Relaxed point defects in FeAs2 (Pnnm)

Each is one defect in a periodic cell, named by the atoms that it adds and removes. Nearby atoms may have rearranged, and its site needn't be the most stable one. Unless it was free, the lattice is the bulk crystal's, which may come from another functional.

Fe in place of one As atom (As31Fe17, charge +1, atomic moments summing to 4.2 μB), loosely relaxed in r2SCAN:
48
Lattice="-5.2495 -5.9666 5.7462 5.2495 -5.9666 5.7462 -5.2495 5.9666 5.7462" pbc="T T T"
Fe 0.001 -0.005 2.846
As -0.905 -2.169 2.855
Fe -2.597 -2.976 4.294
As -3.547 -0.79 4.293
As -1.673 0.821 4.3
As 0.934 -3.803 5.738
Fe -4.383 -3.749 5.742
As -0.904 -2.166 5.746
As -4.309 2.18 5.739
As -1.696 -5.176 7.148
As -3.559 -6.801 7.175
As 1.692 -6.789 7.174
As 3.564 -5.163 7.167
Fe -2.6 -2.983 7.192
As -3.551 -0.794 7.19
As -1.674 0.817 7.181
As -4.339 -3.803 8.535
As -0.942 -8.122 8.613
Fe 0 -5.969 8.611
As 0.938 -3.804 8.614
As -6.191 -2.154 8.617
As -0.912 -2.167 8.628
Fe -5.252 -0.003 8.616
Fe 0.001 -0.005 8.642
As -4.31 2.161 8.612
As -3.562 -6.776 10.044
As -1.701 -5.15 10.042
Fe -7.864 -2.989 10.046
Fe -2.627 -2.99 10.031
Fe -2.624 -8.947 10.054
As -8.809 -0.836 10.056
As -3.556 -0.822 10.055
As -6.947 0.792 10.08
As -1.686 0.81 10.061
As -1.009 -8.088 11.489
Fe -5.242 -5.964 11.488
Fe 0.001 -5.973 11.486
As -4.311 -3.807 11.481
As -6.173 -2.175 11.487
As -0.961 -2.186 11.486
Fe -0.013 -0.05 11.491
Fe -5.245 -0.006 11.484
Fe -2.617 -8.949 12.921
As -3.563 -6.772 12.93
As -1.699 -5.148 12.933
Fe -7.863 -2.991 12.928
Fe -2.63 -2.991 12.94
As -4.339 -3.798 14.441

Fe in place of one As atom (As31Fe17, charge +3, atomic moments summing to 4.2 μB), loosely relaxed in r2SCAN:
48
Lattice="-5.2495 -5.9666 5.7462 5.2495 -5.9666 5.7462 -5.2495 5.9666 5.7462" pbc="T T T"
Fe 0.002 -0.017 2.839
As -0.906 -2.172 2.89
As -3.554 -0.767 4.304
As -1.665 0.821 4.296
Fe -2.621 -2.974 4.356
As 0.941 -3.805 5.744
As -0.886 -2.162 5.747
As -4.291 2.183 5.748
Fe -5.238 5.885 5.744
Fe -4.51 -3.71 5.777
As -1.696 -5.166 7.138
Fe -2.625 -2.991 7.134
As -1.687 0.811 7.134
As -3.529 -6.826 7.209
As 1.691 -6.782 7.17
As 3.566 -5.158 7.188
As -3.562 -0.804 7.179
As -4.345 -3.815 8.502
As -0.948 -8.097 8.608
Fe 0.002 -5.959 8.605
As 0.955 -3.814 8.615
As -6.172 -2.153 8.625
As -0.948 -2.242 8.591
Fe -5.241 0.004 8.62
Fe 0.005 -0.024 8.628
As -4.305 2.161 8.616
As -3.552 -6.77 10.039
As -1.703 -5.139 10.033
Fe -7.86 -2.99 10.047
Fe -2.639 -2.995 10.013
Fe -2.591 -8.949 10.054
As -8.762 -0.857 10.063
As -3.568 -0.838 10.056
As -6.93 0.8 10.082
As -1.689 0.799 10.084
As -1.04 -8.002 11.477
Fe -5.23 -5.972 11.475
Fe -0.013 -5.937 11.485
As -4.316 -3.82 11.474
As -6.156 -2.179 11.491
As -0.987 -2.242 11.485
Fe -5.238 -0.006 11.489
Fe -2.599 -8.938 12.913
As -3.538 -6.779 12.89
Fe -7.852 -3.002 12.934
As -1.695 -5.136 12.95
Fe -2.637 -2.983 12.957
As -4.341 -3.744 14.476

Fe in place of one As atom (As31Fe17, charge +5, atomic moments summing to 4 μB), loosely relaxed in r2SCAN:
48
Lattice="-5.2495 -5.9666 5.7462 5.2495 -5.9666 5.7462 -5.2495 5.9666 5.7462" pbc="T T T"
As -0.883 -2.161 2.838
Fe -2.588 -2.949 4.249
As -3.543 -0.737 4.275
As -1.655 0.842 4.293
Fe -4.555 -3.753 5.501
As 0.925 -3.81 5.719
As -0.882 -2.151 5.717
As -4.244 2.195 5.741
Fe -5.263 5.839 5.773
As -1.676 -5.169 7.136
Fe -2.606 -2.958 7.149
As -3.503 -6.813 7.211
As 1.669 -6.8 7.171
As 3.524 -5.179 7.202
Fe 2.615 -2.986 7.187
As -3.544 -0.747 7.208
As -1.651 0.833 7.186
As -4.337 -3.803 8.494
As -0.934 -8.102 8.602
Fe -5.243 -5.971 8.557
Fe -0.007 -5.951 8.611
As 0.917 -3.789 8.627
As -6.175 -2.142 8.603
Fe -5.251 0.013 8.613
As -4.307 2.168 8.606
As -0.94 -2.156 8.663
Fe -0.007 0.001 8.708
As -3.577 -6.789 10.038
As -1.749 -5.143 9.992
Fe -7.854 -2.98 10.039
Fe -2.673 -3.002 10.033
As -8.764 -0.84 10.034
Fe -2.617 -8.945 10.063
As -3.581 -0.842 10.057
As -6.92 0.792 10.087
As -1.727 0.794 10.059
As -1.054 -8.057 11.495
Fe -5.243 -5.968 11.491
Fe -0.03 -5.934 11.48
As -4.339 -3.816 11.477
As -1.016 -2.354 11.485
As -6.162 -2.168 11.474
Fe -5.236 -0.005 11.475
As -3.587 -6.76 12.943
Fe -7.844 -2.992 12.93
Fe -2.651 -2.992 12.944
As -1.731 -5.143 12.982
As -4.369 -3.789 14.407

Fe in place of one As atom (As31Fe17, charge -1, atomic moments summing to 2 μB), loosely relaxed in r2SCAN:
48
Lattice="-5.2495 -5.9666 5.7462 5.2495 -5.9666 5.7462 -5.2495 5.9666 5.7462" pbc="T T T"
As -0.938 -2.164 2.853
Fe 2.609 -2.984 4.234
Fe -2.601 -2.979 4.269
As -3.553 -0.821 4.289
As -1.685 0.817 4.298
Fe -2.628 2.983 4.324
As 0.942 -3.783 5.734
Fe -4.416 -3.731 5.736
As -0.939 -2.178 5.733
Fe -5.238 -0.002 5.734
Fe -0.003 0.002 5.734
As -4.324 2.175 5.733
Fe -2.629 2.983 7.143
As -3.558 -6.783 7.173
As 1.679 -6.795 7.166
As 3.553 -5.154 7.172
As -1.697 -5.145 7.157
Fe -2.6 -2.979 7.198
Fe 2.609 -2.984 7.233
As -3.553 -0.821 7.181
As -1.686 0.817 7.169
As -4.331 -3.79 8.507
As -0.951 -8.125 8.597
Fe -5.254 -5.959 8.585
Fe -0.002 -5.973 8.609
As 0.924 -3.802 8.623
As -6.2 -2.159 8.617
As -0.937 -2.166 8.615
Fe -5.252 -0.006 8.606
Fe -0.005 0.006 8.629
As -4.325 2.165 8.591
As -3.573 -6.777 10.035
As -1.695 -5.155 10.041
Fe -2.63 -2.991 10.047
As -8.809 -0.817 10.042
As -3.571 -0.829 10.05
As -1.697 0.812 10.04
As -6.946 0.822 10.058
As -1.006 -8.147 11.479
As -4.317 -3.803 11.479
As -6.181 -2.17 11.48
As -0.96 -2.187 11.48
Fe -5.251 -0.001 11.481
Fe -0.013 -0.012 11.48
As -3.573 -6.778 12.926
As -1.695 -5.154 12.919
Fe -2.631 -2.991 12.911
As -4.331 -3.791 14.452

Fe in place of one As atom (As31Fe17, charge +2, atomic moments summing to 3.2 μB), loosely relaxed in r2SCAN:
48
Lattice="-5.2495 -5.9666 5.7462 5.2495 -5.9666 5.7462 -5.2495 5.9666 5.7462" pbc="T T T"
Fe -0.004 0.003 2.821
As -0.904 -2.163 2.866
Fe -2.603 -2.974 4.343
As -3.546 -0.774 4.294
As -1.671 0.829 4.294
As 0.933 -3.808 5.74
Fe -5.244 -0.003 5.741
As -4.3 2.161 5.739
Fe -4.374 -3.69 5.768
As -0.881 -2.157 5.751
As -1.68 -5.164 7.147
As -3.522 -6.796 7.189
As 1.693 -6.803 7.176
As 3.529 -5.147 7.172
Fe -2.591 -2.973 7.156
Fe 2.611 -2.974 7.165
As -3.539 -0.791 7.188
As -1.675 0.827 7.182
As -4.335 -3.797 8.506
As -0.942 -8.117 8.612
Fe 0.004 -5.969 8.607
As 0.928 -3.802 8.617
As -6.19 -2.159 8.602
As -0.919 -2.167 8.628
Fe -5.243 -0.007 8.615
As -4.314 2.161 8.605
Fe -0.011 -0.001 8.67
Fe -2.62 -8.94 10.049
As -3.566 -6.764 10.041
As -1.7 -5.157 10.04
Fe -7.864 -2.987 10.035
Fe -2.628 -3.008 10.027
As -8.783 -0.834 10.038
As -3.559 -0.841 10.054
As -6.93 0.785 10.081
As -1.72 0.805 10.056
As -1.012 -8.073 11.475
Fe -5.246 -5.961 11.489
As -4.321 -3.812 11.477
As -0.975 -2.254 11.489
As -6.171 -2.178 11.482
Fe -0.013 -0.068 11.496
Fe -5.233 -0.015 11.485
As -3.571 -6.774 12.935
As -1.704 -5.165 12.939
Fe -7.862 -2.986 12.921
Fe -2.634 -3.009 12.962
As -4.349 -3.797 14.465

Fe in place of one As atom (As31Fe17, charge +4, atomic moments summing to 5.2 μB), loosely relaxed in r2SCAN:
48
Lattice="-5.2495 -5.9666 5.7462 5.2495 -5.9666 5.7462 -5.2495 5.9666 5.7462" pbc="T T T"
Fe -0.002 -0.008 2.816
As -0.928 -2.159 2.873
Fe -2.62 -2.967 4.334
As -3.561 -0.787 4.289
As -1.679 0.808 4.297
Fe -2.619 2.96 4.291
Fe -4.471 -3.697 5.688
As 0.94 -3.73 5.732
As -0.91 -2.132 5.733
As -4.278 2.154 5.727
Fe -5.251 5.863 5.754
As -1.723 -5.165 7.136
Fe -2.629 -2.968 7.122
As -3.526 -6.829 7.199
As 1.707 -6.794 7.166
As 3.549 -5.156 7.174
As -3.568 -0.775 7.181
As -1.676 0.806 7.183
Fe -2.62 2.959 7.179
As -4.363 -3.798 8.484
As -0.922 -8.114 8.583
Fe -0.006 -5.959 8.571
As 0.933 -3.805 8.599
As -0.907 -2.164 8.588
As -6.189 -2.144 8.623
Fe -5.265 0.009 8.641
As -4.329 2.168 8.61
Fe 0.003 -0.004 8.669
As -3.57 -6.759 10.033
As -1.71 -5.149 10.008
Fe -2.652 -2.991 10.002
As -8.776 -0.863 10.031
As -3.549 -0.815 10.039
Fe -2.599 -8.934 10.056
As -6.982 0.815 10.077
As -1.694 0.803 10.051
As -1.047 -8.002 11.491
Fe -5.237 -5.964 11.489
Fe -0.02 -5.935 11.483
As -4.314 -3.831 11.501
As -1.002 -2.315 11.467
As -6.187 -2.245 11.476
Fe -5.25 -0.005 11.474
Fe -2.604 -8.935 12.915
As -3.559 -6.762 12.934
As -1.717 -5.136 12.946
Fe -2.642 -2.991 12.956
As -4.347 -3.799 14.462

Fe in place of one As atom (As31Fe17, charge -2, atomic moments summing to 3 μB), loosely relaxed in r2SCAN:
48
Lattice="-5.2495 -5.9666 5.7462 5.2495 -5.9666 5.7462 -5.2495 5.9666 5.7462" pbc="T T T"
As -0.93 -2.159 2.838
Fe 2.573 -2.978 4.223
Fe -2.567 -2.972 4.256
As -3.554 -0.827 4.296
As -1.686 0.823 4.295
Fe -2.628 2.987 4.33
Fe -4.334 -3.762 5.735
As 0.936 -3.781 5.733
As -0.933 -2.171 5.734
Fe -5.234 -0.014 5.734
As -4.326 2.166 5.734
Fe -2.628 2.988 7.137
As -3.569 -6.772 7.158
As 1.676 -6.791 7.17
As -1.691 -5.139 7.157
As 3.537 -5.135 7.171
Fe -2.566 -2.973 7.212
Fe 2.574 -2.978 7.243
As -3.554 -0.828 7.173
As -1.686 0.823 7.172
As -4.323 -3.779 8.504
As -0.96 -8.129 8.615
Fe -0.009 -5.975 8.614
Fe -5.255 -5.949 8.576
As 0.919 -3.802 8.633
As -6.209 -2.163 8.6
As -0.929 -2.16 8.631
Fe -5.258 -0.008 8.6
As -4.33 2.166 8.58
As -3.581 -6.78 10.034
As -1.699 -5.166 10.05
As -3.574 -0.826 10.045
As -1.713 0.831 10.041
Fe -2.633 -2.991 10.053
As -8.819 -0.805 10.057
As -6.94 0.828 10.057
As -0.962 -8.252 11.479
Fe -5.253 -5.955 11.48
As -4.317 -3.797 11.48
As -6.184 -2.167 11.48
As -0.956 -2.191 11.48
Fe -5.253 -0.001 11.481
Fe -0.051 -0.011 11.48
As -3.581 -6.78 12.927
As -1.698 -5.166 12.91
Fe -2.633 -2.99 12.906
Fe -5.255 -5.949 14.384
As -4.323 -3.778 14.456
